Relaxed structures: Fm-3m Au(111) on Pca21 ZrO2(210)

8 cells of Au(111) on 1 of ZrO2(210), with [1-21] along [001]; the film is strained by +1.0% and −1.8% in the plane and +0.6% along its normal. The learned potential PET-MAD placed the film on the substrate, for up to three pairs of terminations. DFT then relaxed up to 6 Å on each side of the interface, with the rest of the substrate held and the rest of the film rigid, and the same atoms of each slab alone.

The strained slab of Fm-3m Au(111) alone (Au40), relaxed in r2SCAN+rVV10:
40
Lattice="5.0854 0 0 0 11.4182 0 0 0 23.04" pbc="T T F"
Au 3.47 0.193 6.773
Au 0.928 1.621 6.773
Au 3.471 3.048 6.772
Au 0.929 4.475 6.772
Au 3.471 5.903 6.771
Au 0.928 7.33 6.771
Au 3.471 8.757 6.772
Au 0.928 10.184 6.772
Au 1.789 0.198 9.168
Au 4.332 1.625 9.168
Au 1.789 3.052 9.167
Au 4.332 4.48 9.167
Au 1.79 5.907 9.167
Au 4.333 7.334 9.167
Au 1.79 8.761 9.167
Au 4.333 10.188 9.167
Au 0.101 0.203 11.526
Au 2.643 1.63 11.526
Au 0.101 3.057 11.526
Au 2.643 4.485 11.526
Au 0.101 5.912 11.526
Au 2.643 7.339 11.526
Au 0.101 8.766 11.526
Au 2.643 10.194 11.526
Au 3.496 0.198 13.912
Au 0.953 1.625 13.912
Au 3.496 3.052 13.912
Au 0.953 4.479 13.912
Au 3.496 5.907 13.912
Au 0.953 7.334 13.912
Au 3.496 8.761 13.912
Au 0.953 10.188 13.912
Au 1.804 0.198 16.357
Au 4.346 1.625 16.357
Au 1.804 3.053 16.357
Au 4.346 4.48 16.357
Au 1.804 5.907 16.357
Au 4.346 7.335 16.357
Au 1.804 8.762 16.357
Au 4.346 10.189 16.357
